Relaxed surfaces of CaSc4O6 (Cmcm)

Miller indices refer to the conventional cell with roughly a = 3.1 Å, b = 10.4 Å, c = 16.0 Å. A slab's termination, or an adsorbate's site, needn't be the most stable one. Unless it was free, the lattice is the bulk crystal's, which may come from another functional.

A (130) slab (10 Ca, 60 O and 40 Sc atoms), relaxed in r2SCAN+rVV10:
110
Lattice="6.9565 0 0 0 15.7742 0 0 0 26.7819" pbc="T T F"
O 6.183 3.944 7.507
Ca 3.871 3.944 7.586
O 1.982 2.488 8.009
O 1.982 5.4 8.009
Sc 6.899 2.194 8.148
Sc 6.899 5.693 8.148
O 4.868 1.32 8.49
O 4.868 6.567 8.49
Sc 2.749 0.765 8.62
Sc 2.749 7.122 8.62
O 0.702 0.057 8.848
O 0.702 7.83 8.848
Sc 5.584 8.514 8.982
Sc 5.584 15.148 8.982
O 3.461 9.049 9.224
O 3.461 14.612 9.224
Sc 1.491 9.988 9.388
Sc 1.491 13.673 9.388
O 6.372 10.266 9.653
O 2.259 11.831 9.748
O 6.372 13.395 9.653
O 4.152 3.944 9.813
Ca 4.634 11.831 9.827
Ca 1.869 3.944 9.914
O 6.893 2.522 10.185
O 6.893 5.365 10.185
Sc 4.842 2.163 10.472
Sc 4.842 5.724 10.472
O 2.831 1.309 10.703
O 2.831 6.578 10.703
O 5.54 0.03 11.037
Sc 0.694 0.678 10.951
Sc 0.694 7.209 10.951
O 5.54 7.857 11.037
Sc 3.518 8.592 11.309
Sc 3.518 15.069 11.309
O 1.484 9.282 11.391
O 1.484 14.38 11.391
Sc 6.389 9.954 11.761
Sc 6.389 13.707 11.761
O 4.287 10.395 11.92
O 4.287 13.266 11.92
O 2.147 3.944 12.153
O 0.092 11.831 12.228
Ca 2.366 11.831 12.176
Ca 6.81 3.944 12.288
O 4.845 2.511 12.558
O 4.845 5.376 12.558
Sc 2.77 2.133 12.75
Sc 2.77 5.754 12.75
O 0.746 1.505 12.951
O 0.746 6.382 12.951
Sc 5.689 0.657 13.191
Sc 5.689 7.23 13.191
O 3.522 0 13.391
O 3.522 7.887 13.391
Sc 1.355 8.544 13.591
Sc 1.355 15.117 13.591
O 6.298 9.392 13.831
O 6.298 14.27 13.831
Sc 4.274 10.02 14.032
Sc 4.274 13.641 14.032
O 2.199 10.399 14.224
O 2.199 13.263 14.224
Ca 0.234 11.831 14.494
Ca 4.678 3.944 14.605
O 6.952 3.944 14.554
O 4.897 11.831 14.629
O 2.757 2.508 14.862
O 2.757 5.379 14.862
Sc 0.655 2.067 15.021
Sc 0.655 5.82 15.021
O 5.56 1.395 15.391
O 5.56 6.492 15.391
Sc 3.525 0.705 15.473
Sc 3.525 7.182 15.473
O 1.503 7.917 15.745
O 1.503 15.745 15.745
Sc 6.35 8.565 15.831
Sc 6.35 15.096 15.831
O 4.213 9.196 16.079
O 4.213 14.465 16.079
Sc 2.201 10.051 16.31
Sc 2.201 13.611 16.31
O 0.151 10.409 16.597
O 0.151 13.252 16.597
Ca 5.175 11.831 16.868
Ca 2.41 3.944 16.955
O 4.785 3.944 17.034
O 2.892 11.831 16.969
O 0.672 2.379 17.129
O 0.672 5.508 17.129
Sc 5.553 2.101 17.394
Sc 5.553 5.786 17.394
O 3.582 1.162 17.558
O 3.582 6.725 17.558
Sc 1.46 0.627 17.8
Sc 1.46 7.26 17.8
O 6.342 7.945 17.934
O 6.342 15.717 17.934
Sc 4.295 8.653 18.162
Sc 4.295 15.009 18.162
O 2.175 9.207 18.292
O 2.175 14.454 18.292
Sc 0.145 10.081 18.634
Sc 0.145 13.58 18.634
O 5.062 10.375 18.773
O 5.062 13.287 18.773
Ca 3.173 11.831 19.196
O 0.861 11.831 19.275

A (114) slab (10 Ca, 60 O and 40 Sc atoms), relaxed in r2SCAN+rVV10:
110
Lattice="5.396 0 0 -1.8237 19.7553 0 0 0 27.1788" pbc="T T F"
Sc 1.266 19.549 7.483
Sc 4.565 7.931 7.908
Sc 1.997 9.512 8.083
Sc 3.374 17.401 8.095
O -0.31 18.577 8.129
O 2.719 1.527 8.227
Ca -0.628 11.564 8.303
O 0.753 13.248 8.521
O -0.085 3.108 8.846
Ca 0.578 0.959 8.977
O -0.014 6.389 9.049
O 1.649 16.281 9.01
O 2.687 4.701 9.081
O 0.139 9.186 9.095
O 2.749 10.998 9.118
Sc 0.025 14.95 9.131
O 2.808 7.955 9.169
O 2.391 18.931 9.161
Sc 3.465 2.896 9.449
Sc 0.802 4.6 9.715
O 3.578 13.867 9.94
Sc 0.664 17.955 9.897
Sc 1.869 12.591 10.037
Sc 3.574 6.201 10.134
Sc 1.034 7.794 10.41
O -0.964 16.694 10.357
Sc 2.667 15.6 10.708
Ca 3.888 9.735 10.821
O 0.109 11.565 10.778
O -0.151 19.675 10.763
O 4.321 1.528 11.006
O 1.82 2.996 11.172
O 0.861 14.401 11.206
O 4.582 4.545 11.293
O 1.781 6.019 11.41
O 4.58 7.438 11.532
Ca 3.213 18.983 11.49
O 1.844 9.14 11.679
Sc -0.894 13.151 11.676
O 1.657 17.184 11.655
Sc 2.544 1.152 12.008
O 2.707 12.03 12.057
Sc -0.069 2.774 12.246
Sc -0.127 16.242 12.299
Sc 2.737 4.417 12.502
Sc 0.994 10.768 12.537
O 3.591 14.961 12.654
Sc 0.124 6.046 12.753
O -0.967 17.89 13.122
Ca 3.008 7.965 13.239
O -0.802 9.784 13.166
Sc 1.803 13.776 13.161
O 1.688 19.56 13.331
O 0.942 1.25 13.469
O 3.61 2.718 13.589
O 0 12.595 13.589
O 0.881 4.185 13.709
O 3.708 5.631 13.847
Ca 2.388 17.226 13.94
Sc 3.593 11.415 14.018
O 0.802 15.407 14.013
O 0.967 7.301 14.057
Sc -0.124 19.145 14.426
O 1.805 10.229 14.525
Sc -0.994 14.423 14.642
Sc 4.483 1.019 14.677
Sc 1.893 2.662 14.933
Sc 0.127 8.949 14.88
O 2.689 13.161 15.122
Sc 4.676 4.283 15.171
O 3.739 8.007 15.524
Sc 0.894 12.039 15.503
O 3.552 16.051 15.5
O 0.816 17.753 15.647
Ca 2.183 6.208 15.688
O 3.615 19.171 15.769
O 2.638 0.89 15.885
O 0.004 2.44 16.007
O -0.861 10.79 15.973
O 2.898 3.908 16.173
O 0.151 5.515 16.415
O -0.109 13.626 16.4
Ca 1.508 15.456 16.358
Sc 2.729 9.591 16.471
O 0.964 8.496 16.822
Sc -1.034 17.397 16.769
Sc 1.822 18.99 17.045
Sc 3.527 12.6 17.142
O 1.818 11.324 17.239
Sc -0.664 7.236 17.282
Sc 1.022 0.835 17.464
Sc 3.754 2.54 17.73
O 3.005 6.26 18.018
Sc -0.025 10.24 18.048
O 2.588 17.236 18.01
O 4.533 0.735 18.098
O 2.647 14.192 18.061
O -0.139 16.005 18.083
O 0.014 18.802 18.13
Ca 1.246 4.477 18.202
O 3.747 8.91 18.169
O 1.909 2.327 18.332
O -0.753 11.943 18.658
Ca 0.628 13.627 18.876
O 4.501 3.908 18.952
O 0.31 6.613 19.049
Sc 2.022 7.79 19.084
Sc 3.399 15.679 19.096
Sc 0.831 17.26 19.27
Sc 4.13 5.642 19.696

A (132) slab (10 Ca, 60 O and 40 Sc atoms), relaxed in r2SCAN+rVV10:
110
Lattice="6.9565 0 0 -2.8001 16.4348 0 0 0 27.5198" pbc="T T F"
Sc 2.643 7.478 7.76
O 0.785 8.182 8.073
Sc -1.19 8.779 8.435
O 3.599 8.922 8.639
O 6.124 2.139 9.134
Ca 3.829 2.126 9.217
O -0.555 10.497 9.206
Sc 6.867 0.305 9.303
O 1.95 0.638 9.259
Ca 1.789 10.343 9.252
Sc 2.743 13.805 9.342
O 2.751 6.421 9.446
Sc -1.35 12.341 9.355
O 0.639 13.252 9.444
O -2.13 14.508 9.411
Sc -0.073 15.256 9.379
O 2.037 15.819 9.405
O 3.54 11.939 9.509
Sc 0.662 6.926 9.784
O 1.968 3.396 10.114
Sc -0.081 3.674 10.146
O -1.265 7.709 10.198
Sc 3.642 8.115 10.598
O 4.861 4.422 10.938
O 1.504 8.45 10.941
Sc 2.789 4.98 10.955
O 6.865 0.084 11.365
O 4.133 1.548 11.41
Ca 1.837 1.522 11.491
Ca -0.446 9.754 11.519
O -1.338 12.425 11.463
O 2.72 13.884 11.504
O 0.005 15.212 11.542
Sc 2.012 16.074 11.533
O 0.799 5.644 11.619
O 4.222 9.748 11.609
Sc 3.562 11.688 11.628
Sc 0.698 13.102 11.571
Sc -2.126 14.533 11.605
O 1.471 11.2 11.666
Sc 5.621 6.226 11.817
O -0.086 2.847 12.211
O 3.487 6.706 12.281
Sc 4.816 3.068 12.511
Sc 1.501 7.492 12.76
O 2.824 3.889 13.01
O -0.589 7.733 13.083
Sc 0.683 4.368 13.338
O 2.028 15.855 13.65
Ca 6.772 0.792 13.731
O 2.102 0.932 13.657
O -2.063 14.776 13.748
Sc -0.047 15.444 13.728
O 5.6 4.981 13.76
Ca 4.429 9.17 13.789
Sc 1.49 10.952 13.792
O 3.507 11.621 13.772
Sc -1.443 12.517 13.767
O 0.722 13.198 13.76
Sc 2.887 13.88 13.752
O 2.142 9.03 13.862
O -0.584 10.542 13.87
Sc 3.561 5.594 14.182
O 4.833 2.228 14.437
O 1.419 6.073 14.51
Sc 2.743 2.47 14.76
Sc -0.572 6.894 15.009
O 0.757 3.255 15.239
O 4.33 7.115 15.308
Sc 5.579 3.736 15.703
O 0.022 0.214 15.911
O 3.444 4.318 15.901
Sc 3.569 11.863 15.915
Sc 0.745 13.294 15.948
Sc -2.118 14.708 15.892
O -0.028 15.196 15.853
Ca 4.69 0.207 16.001
Ca 2.407 8.44 16.029
Sc -0.568 10.323 15.987
O 1.439 11.185 15.978
O -1.276 12.513 16.016
O 0.111 8.414 16.11
O 2.782 13.971 16.057
O 4.336 9.878 16.155
O 2.74 1.512 16.579
Sc 1.455 4.982 16.565
O -0.617 5.539 16.582
Sc 0.602 1.847 16.921
O 5.509 2.252 17.322
Sc 4.325 6.288 17.374
O 2.276 6.566 17.406
Sc 3.582 3.036 17.735
O -2.097 14.458 18.011
O 1.492 3.541 18.074
O -0.593 10.577 18.115
Sc 1.517 11.141 18.141
O 3.574 11.888 18.108
O 0.804 13.145 18.076
Sc 4.334 9.657 18.217
Sc -1.299 12.592 18.178
Sc 2.794 14.055 18.165
Ca 0.415 7.836 18.303
O 2.294 9.324 18.261
O 1.999 15.899 18.313
Ca -0.345 16.053 18.268
O 5.076 7.823 18.385
O 0.645 1.04 18.881
Sc 5.434 1.183 19.085
O 3.459 1.78 19.447
Sc 1.601 2.484 19.76

A (131) slab (10 Ca, 60 O and 40 Sc atoms), relaxed in r2SCAN+rVV10 with the first 38 atoms held:
110
Lattice="6.9565 0 0 2.0782 15.9419 0 0 0 26.1268" pbc="T T F"
O 3.55 9.82 11.037
Sc 2.788 14.563 11.037
Sc 2.04 5.136 11.089
O 7.661 13.874 11.151
Sc 5.638 13.075 11.304
O 6.974 5.858 11.464
O 3.55 12.667 11.453
Ca 1.617 11.193 11.589
O 6.286 11.189 11.618
Sc 4.89 6.485 11.771
O 2.8 7.137 12.074
Sc 7.666 7.788 12.377
O 6.271 3.085 12.531
Ca 3.983 3.08 12.559
O 2.051 1.607 12.695
O 5.583 8.416 12.684
Sc 6.918 1.199 12.844
O 4.895 0.399 12.997
O 2.051 4.453 13.111
Sc 3.56 9.138 13.059
Sc 4.89 15.652 13.111
O 2.8 14.941 13.215
O 1.471 9.487 13.319
Sc 7.666 14.23 13.319
Sc 6.918 4.802 13.371
O 5.583 13.541 13.433
Sc 3.56 12.741 13.586
O 4.895 5.524 13.746
O 8.428 12.333 13.736
O 4.208 10.855 13.9
Ca 6.495 10.859 13.872
Sc 2.812 6.152 14.053
O 7.678 6.803 14.356
Sc 5.588 7.455 14.66
Ca 1.905 2.747 14.841
O 4.193 2.751 14.813
O 6.929 1.273 14.977
O 3.505 8.082 14.966
O 6.833 8.081 7.717
O 3.352 3.696 7.87
Sc 4.808 8.522 7.875
Ca 1.057 3.673 7.971
O 6.128 2.204 8.209
Sc 4.089 1.91 8.303
O 2.881 9.299 8.29
O 2.066 0.984 8.524
Sc 7.756 9.734 8.492
Sc 6.878 0.403 8.569
O 6.159 5.065 8.652
Sc 4.112 5.365 8.685
O 6.911 15.629 8.713
O 5.622 10.146 8.843
Sc 4.842 14.92 8.751
O 2.715 14.357 8.933
Sc 7.685 13.421 9.004
Ca 3.756 11.48 9.116
Sc 6.961 6.77 9.238
O 8.387 11.592 9.213
O 5.614 13.109 9.226
O 2.067 6.224 9.334
O 4.95 7.521 9.838
Sc 2.815 8.116 10.032
O 1.371 3.427 10.21
Ca 6.036 3.432 10.302
O 4.089 1.957 10.379
O 7.666 8.701 10.365
Sc 2.014 1.555 10.577
O 6.968 0.696 10.705
O 4.095 4.811 10.812
Sc 5.631 9.49 10.767
Sc 4.848 0.038 10.861
O 4.827 15.3 10.904
Sc 4.857 0.853 15.11
O 2.814 0.067 15.332
O 6.927 4.16 15.365
Sc 1.48 8.85 15.36
Sc 2.822 15.342 15.372
O 7.735 14.592 15.524
O 6.382 9.142 15.618
Sc 5.631 13.911 15.572
Sc 4.825 4.471 15.663
O 3.515 13.25 15.72
Sc 8.463 12.406 15.855
O 2.811 5.213 16.058
Ca 4.447 10.535 16.131
O 6.392 11.992 16.055
O 2.157 10.536 16.229
Sc 7.673 5.843 16.406
O 5.558 6.439 16.587
Sc 3.535 7.216 17.096
O 1.455 7.733 17.094
O 4.874 0.85 17.208
O 2.074 2.338 17.2
Ca 6.701 2.45 17.292
Sc 2.806 0.501 17.427
O 2.884 15.528 17.498
O 4.836 3.845 17.629
Sc 6.343 8.567 17.75
O 5.646 14.271 17.724
Sc 7.727 14.971 17.665
O 4.321 8.901 17.757
Sc 2.694 4.141 17.923
O 8.411 12.969 17.915
Sc 3.595 13.538 17.85
O 0.654 4.623 18.127
Sc 6.394 12.033 18.13
O 4.354 11.747 18.231
Ca 2.472 10.242 18.467
O 7.122 10.24 18.549
Sc 5.737 5.371 18.572

A (132) slab (10 Ca, 60 O and 40 Sc atoms), relaxed in r2SCAN+rVV10:
110
Lattice="6.9565 0 0 -2.8001 16.4348 0 0 0 25.7953" pbc="T T F"
Sc 0.601 9.555 7.595
Sc -0.091 6.509 7.743
O 1.791 5.907 8.005
O -1.289 9.746 7.955
O 1.248 2.713 8.314
Ca 5.885 2.807 8.296
Ca 3.892 11.078 8.294
Sc 1.998 0.9 8.434
O 4.03 1.267 8.388
O 1.532 11.137 8.373
O 6.924 0.004 8.542
Sc 0.756 12.993 8.498
Sc -2.121 14.447 8.491
Sc 2.026 15.899 8.513
O 4.988 6.966 8.643
O 2.741 13.884 8.585
O -0.035 15.148 8.553
Sc 2.882 7.467 8.663
O -1.306 12.608 8.663
Sc 1.963 4.312 9.204
O 4.001 4.018 9.302
O 0.678 8.132 9.265
Sc -1.347 8.785 9.703
O 3.525 9.018 9.98
O -0.001 5.143 10.091
Sc 4.844 5.575 10.152
O 1.991 0.714 10.504
O 6.203 2.212 10.534
Ca 3.911 2.143 10.621
Ca 1.667 10.379 10.639
O 0.754 13.072 10.611
O -2.151 14.528 10.649
Sc 6.889 0.305 10.665
O 2.829 6.315 10.698
Sc 2.793 13.741 10.716
Sc -0.041 15.172 10.746
O 2.09 15.857 10.678
O -0.617 10.367 10.769
O 3.567 11.834 10.805
Sc -1.294 12.298 10.766
Sc 0.731 6.893 11.03
O 1.978 3.49 11.34
O 5.56 7.362 11.451
Sc -0.065 3.715 11.636
Sc 3.571 8.122 11.887
O 4.92 4.543 12.179
O 1.485 8.397 12.229
Sc 2.758 4.986 12.464
O 6.904 0.069 12.777
O 4.196 1.591 12.821
Ca 1.893 1.443 12.867
O 0.722 5.628 12.898
Ca -0.449 9.814 12.928
Sc 3.565 11.604 12.931
O -1.371 12.264 12.911
Sc 0.637 13.163 12.909
O 2.8 13.846 12.898
Sc -1.994 14.528 12.886
O 0.014 15.427 12.885
Sc 2.036 16.087 12.865
O 4.205 9.665 12.974
O 1.497 11.188 13.019
Sc 5.642 6.271 13.331
O -0.041 2.86 13.566
O 3.48 6.713 13.616
Sc 4.829 3.134 13.908
Sc 1.509 7.541 14.159
O 2.84 3.894 14.345
O -0.534 7.766 14.455
Sc 0.712 4.364 14.765
O 2.061 0.89 15.026
Sc -1.315 12.519 15.049
Sc -0.062 15.393 15.03
O 2.033 15.857 14.99
O 5.572 4.942 15.097
Sc 1.511 10.952 15.13
O 3.51 11.834 15.118
O 0.795 13.163 15.146
Sc 2.808 13.951 15.079
Ca 6.733 0.877 15.157
Ca 4.489 9.114 15.175
O -2.111 14.619 15.184
O 2.197 9.045 15.262
O -0.547 10.542 15.291
Sc 3.556 5.682 15.643
O 1.445 6.114 15.704
O 4.875 2.239 15.816
Sc 2.791 2.471 16.092
O 0.766 3.124 16.531
O 4.399 7.239 16.494
Sc -0.519 6.945 16.592
Sc 5.518 3.789 17.132
O -0.05 15.083 17.132
O 3.412 4.29 17.152
O -1.321 12.543 17.242
O 2.859 13.807 17.211
O 1.477 11.253 17.253
Sc 3.574 11.792 17.283
Sc 0.765 13.244 17.305
Sc -2.112 14.698 17.297
O 6.868 0.119 17.423
O 4.371 9.989 17.407
Sc -0.555 10.356 17.361
Ca 4.508 0.179 17.502
Ca 2.515 8.449 17.499
O 0.196 8.543 17.481
O 2.733 1.511 17.84
O -0.347 5.35 17.79
Sc 1.534 4.747 18.053
Sc 0.843 1.701 18.201

A (012) slab (8 Ca, 48 O and 32 Sc atoms), relaxed in r2SCAN+rVV10:
88
Lattice="3.1045 0 0 0 26.0027 0 0 0 28.8814" pbc="T T F"
O 0 21.54 7.759
O 1.552 24.435 8.024
Sc 0 19.632 8.332
O 1.552 1.824 8.379
Sc 1.552 22.606 8.466
Ca 0 25.867 8.571
Sc 0 2.985 8.948
O 1.552 4.619 9.118
Sc 0 6.039 9.515
O 0 17.939 9.609
O 1.552 7.504 9.92
O 1.552 20.41 9.902
Sc 0 9.1 10.06
O 1.552 10.567 10.18
O 0 23.052 10.206
Sc 0 12.01 10.689
Ca 0 15.346 10.68
O 1.552 25.891 10.676
Sc 1.552 18.362 10.843
O 0 2.598 10.888
O 1.552 13.584 10.967
Sc 0 21.148 11.166
Sc 1.552 23.991 11.36
O 0 5.724 11.505
Sc 0 0.779 11.816
O 1.552 16.544 11.756
Ca 1.552 3.849 11.967
Sc 1.552 7.079 12.1
O 0 19.324 12.065
O 0 8.568 12.236
Sc 1.552 10.181 12.469
O 1.552 22.037 12.46
O 0 24.598 12.783
O 0 11.714 12.946
Sc 1.552 13.203 13.063
O 1.552 1.428 13.169
O 0 14.664 13.581
O 0 3.971 13.835
Sc 1.552 16.206 13.759
Ca 1.552 19.357 13.903
Sc 0 22.571 13.918
O 1.552 6.631 14.058
O 0 17.542 14.286
Sc 1.552 25.424 14.251
Sc 0 1.982 14.63
O 1.552 9.864 14.596
O 0 20.776 14.823
Sc 1.552 4.836 14.964
Ca 0 8.049 14.978
O 1.552 23.435 15.047
Sc 0 11.2 15.123
O 1.552 12.742 15.301
O 0 25.978 15.712
Sc 0 14.203 15.819
O 1.552 15.692 15.935
O 1.552 2.808 16.098
O 0 5.369 16.421
Sc 0 17.225 16.413
O 1.552 18.839 16.645
O 1.552 8.082 16.816
Sc 0 20.327 16.781
Ca 0 23.557 16.914
Sc 1.552 0.624 17.065
O 0 10.862 17.125
O 1.552 21.682 17.377
Sc 0 3.415 17.521
Sc 1.552 6.258 17.715
O 0 13.822 17.915
Sc 0 9.044 18.038
O 1.552 24.809 17.993
O 0 1.515 18.205
Ca 1.552 12.06 18.201
Sc 1.552 15.396 18.193
O 1.552 4.354 18.675
O 0 16.839 18.702
Sc 1.552 18.306 18.822
O 0 6.997 18.979
O 0 19.902 18.961
O 1.552 9.467 19.273
Sc 1.552 21.367 19.366
O 0 22.787 19.763
Sc 1.552 24.421 19.933
Ca 1.552 1.539 20.31
Sc 0 4.8 20.416
Sc 1.552 7.775 20.549
O 0 25.582 20.502
O 0 2.971 20.857
O 1.552 5.866 21.123

A (001) slab (4 Ca, 24 O and 16 Sc atoms), relaxed in r2SCAN+rVV10:
44
Lattice="3.1045 0 0 0 10.3358 0 0 0 30.7942" pbc="T T F"
O 1.552 7.333 7.547
Ca 0 8.8 7.476
O 1.552 10.06 8.766
O 0 4.921 9.04
Sc 1.552 6.195 9.046
Sc 0 0.94 9.593
O 1.552 2.394 10.164
O 0 7.489 10.186
Sc 0 3.787 10.656
Sc 1.552 8.987 10.691
O 1.552 5.099 11.512
O 0 10.236 11.542
Sc 1.552 1.342 12.122
Sc 0 6.541 12.113
O 0 2.837 12.75
O 1.552 7.939 12.75
Sc 1.552 4.077 13.599
Sc 0 9.278 13.55
O 0 5.504 13.915
O 1.552 0.349 13.997
Ca 0 1.533 15.407
O 1.552 3.218 15.397
Ca 1.552 6.701 15.387
O 0 8.386 15.397
O 0 5.517 16.797
O 1.552 0.336 16.879
Sc 1.552 4.11 17.244
Sc 0 9.245 17.196
O 0 2.772 18.044
O 1.552 8.005 18.044
Sc 1.552 1.373 18.681
Sc 0 6.51 18.672
O 1.552 5.069 19.252
O 0 10.267 19.283
Sc 0 3.819 20.103
Sc 1.552 8.955 20.138
O 1.552 2.322 20.608
O 0 7.562 20.631
Sc 1.552 6.108 21.201
Sc 0 1.027 21.748
O 1.552 10.089 21.754
O 0 4.893 22.028
O 0 2.166 23.248
Ca 1.552 3.632 23.318

A (133) slab (10 Ca, 60 O and 40 Sc atoms), relaxed in r2SCAN+rVV10 with the first 48 atoms held:
110
Lattice="6.9565 0 0 -0.7219 17.2249 0 0 0 27.8594" pbc="T T F"
O 4.193 0.415 11.733
Sc 3.56 7.039 11.734
Ca 1.905 0.404 11.759
Sc 2.812 3.896 11.901
O 1.471 7.306 12.078
O 0.722 4.444 12.366
O -0.028 1.581 12.655
Sc 5.588 4.992 12.832
Sc 4.84 1.848 12.998
O 4.208 8.472 13
Ca 6.495 8.483 12.974
O 1.471 9.94 13.233
Sc 3.56 10.374 13.197
O 3.505 5.515 13.293
O 5.583 11.185 13.262
Sc 0.71 11.879 13.334
O 2.8 12.593 13.422
Sc 4.89 13.306 13.51
O 2.817 2.445 13.552
O 0.017 14.001 13.583
Sc 2.04 14.812 13.648
O 4.129 15.246 13.612
Sc 1.482 6.112 13.846
O 1.393 16.714 13.845
Ca 6.062 16.702 13.871
Sc 0.734 2.969 14.013
O 6.35 6.38 14.19
O 5.6 3.517 14.478
O 4.851 0.655 14.767
Sc 3.51 4.065 14.944
Sc 2.762 0.922 15.111
O 2.129 7.546 15.112
Ca 4.417 7.557 15.086
O 6.35 9.014 15.345
Sc 1.482 9.447 15.309
O 1.427 4.589 15.405
O 3.505 10.259 15.374
Sc 5.588 10.953 15.446
O 0.722 11.666 15.534
Sc 2.812 12.38 15.622
O 0.739 1.519 15.664
O 4.895 13.074 15.695
O 2.051 14.319 15.724
Sc -0.038 13.886 15.76
Sc 6.36 5.186 15.958
Ca 3.983 15.776 15.983
O 6.271 15.787 15.957
Sc 5.612 2.043 16.125
Sc 0.647 8.925 7.694
O 5.691 8.979 8.006
Ca 3.943 10.313 8.459
O 1.541 10.441 8.598
Sc 2.655 6.751 8.784
O 5.648 11.877 9.045
Sc 0.779 12.291 8.952
O 2.745 13.195 9.127
Sc 4.86 13.755 9.122
O 0.772 7.508 9.258
O -0.013 14.454 9.25
Sc 2.043 15.212 9.328
O 4.176 15.745 9.417
O 1.274 17.038 9.448
Sc 6.184 16.707 9.464
O 6.182 1.317 9.574
Ca 3.882 1.401 9.667
Sc 5.717 8.011 9.77
O 3.578 8.127 9.876
O 2.711 5.522 10.429
O 2.038 2.46 10.715
Sc 0.002 2.71 10.78
Sc 0.648 5.953 10.775
Ca 1.675 9.44 10.792
O 6.347 9.479 10.919
O 3.573 10.85 11.101
Sc 5.634 11.363 11.099
O 0.739 12.135 11.079
Sc 2.801 12.78 11.224
O 5.623 6.569 11.349
O 4.842 13.547 11.283
Sc -0.008 14.214 11.418
O 2.106 14.893 11.452
O 6.185 16.19 11.466
O 4.876 3.365 11.63
Sc 4.112 15.746 11.556
O 4.301 5.505 16.06
O 3.431 2.466 16.457
O 2.057 16.924 16.849
O 0.108 6.679 17.148
Sc 0.634 0.014 17.193
Sc 1.425 3.082 17.24
O 6.475 3.535 17.171
Ca 2.441 6.516 17.182
O 4.333 8.167 17.403
Sc 6.372 8.465 17.363
O 1.407 9.466 17.437
Sc 3.553 9.976 17.508
O 5.608 10.76 17.616
O 5.561 0.441 17.67
Sc 0.747 11.454 17.69
O 2.844 12.011 17.74
Sc 4.848 12.874 17.837
O -0.027 13.344 17.78
Sc 3.605 1.053 18.081
O 4.106 14.723 18.212
Ca 1.788 14.825 18.228
O 1.6 1.583 18.616
O -0.023 16.189 19.017
Sc 4.767 16.282 19.236
O 2.816 16.883 19.69
Sc 1.663 0.238 20.109

A (112) slab (8 Ca, 48 O and 32 Sc atoms), relaxed in r2SCAN+rVV10 with the first 34 atoms held:
88
Lattice="5.396 0 0 1.7861 16.8578 0 0 0 25.867" pbc="T T F"
O 5.323 4.472 10.904
Sc 4.487 14.784 11.059
O 2.688 2.833 11.173
Sc 6.376 9.263 11.316
Ca 3.87 11.232 11.254
Sc 3.594 7.644 11.545
O 3.594 16.79 11.529
Sc 0.909 6.068 11.821
O 2.695 13.78 11.838
Ca 0.633 2.48 12.112
Sc 3.523 4.449 12.05
O 1.815 10.878 12.193
Sc 1.802 15.785 12.307
O 4.576 9.24 12.462
Sc 6.376 12.67 12.601
O 4.43 0.732 12.672
O 1.802 7.884 12.793
O 4.503 6.331 13.074
O 5.396 14.76 13.074
O 1.808 4.778 13.356
O 4.576 11.931 13.477
Sc 4.416 16.85 13.548
O 4.43 3.423 13.687
Sc 3.594 13.735 13.842
O 1.795 1.785 13.955
Ca 2.977 10.183 14.037
Sc 5.483 8.214 14.099
Sc 2.701 6.595 14.327
O 2.701 15.741 14.311
Sc 5.412 5.019 14.603
O 1.802 12.731 14.62
Sc 2.63 3.4 14.832
Ca 5.135 1.431 14.894
O 6.318 9.829 14.975
O 5.105 0.138 7.671
O 0.992 8.585 7.796
Sc 4.244 1.9 8.124
O 6.136 13.934 8.073
O 3.659 6.973 8.172
O 3.655 3.754 8.284
Sc 5.432 15.721 8.294
O 0.87 5.392 8.351
Ca 4.71 12.269 8.438
Sc 1.914 10.206 8.527
Sc 4.59 8.695 8.637
O 2.673 0.871 8.799
Sc 1.795 7.052 8.806
Sc 4.459 5.388 9.079
O 3.559 14.941 9.175
Ca 1.63 3.571 9.304
O 2.696 11.947 9.33
Sc 2.652 16.838 9.405
Sc 1.868 13.7 9.715
O 5.488 10.293 9.755
O 5.307 1.771 9.874
O 2.694 8.891 10.046
O 6.257 15.812 10.26
O 5.475 7.424 10.371
O 2.741 5.874 10.627
O 5.481 13.002 10.714
Sc 3.484 1.036 10.833
Sc 6.292 14.76 15.043
O 3.701 8.174 15.207
Sc 5.508 11.626 15.337
O 5.305 16.533 15.434
O 0.872 6.774 15.509
O 3.545 5.238 15.769
O 4.533 13.728 15.857
O 0.908 3.743 16.077
O 3.721 10.893 16.299
O 3.529 2.368 16.413
Sc 3.532 15.792 16.434
Sc 2.728 12.669 16.707
O 0.897 0.714 16.827
Ca 2.006 9.154 16.899
O 1.84 14.577 16.942
Sc 4.551 7.274 17.062
Sc 1.8 5.643 17.259
O 6.285 11.792 17.316
Sc 1.741 2.406 17.533
Sc 4.465 3.984 17.485
Ca 4.286 0.389 17.764
O 2.748 7.268 17.774
O 5.346 8.933 17.826
Sc 5.432 13.828 17.864
O 5.356 5.689 17.982
Sc 4.773 10.75 18.093
O 4.649 15.578 18.073
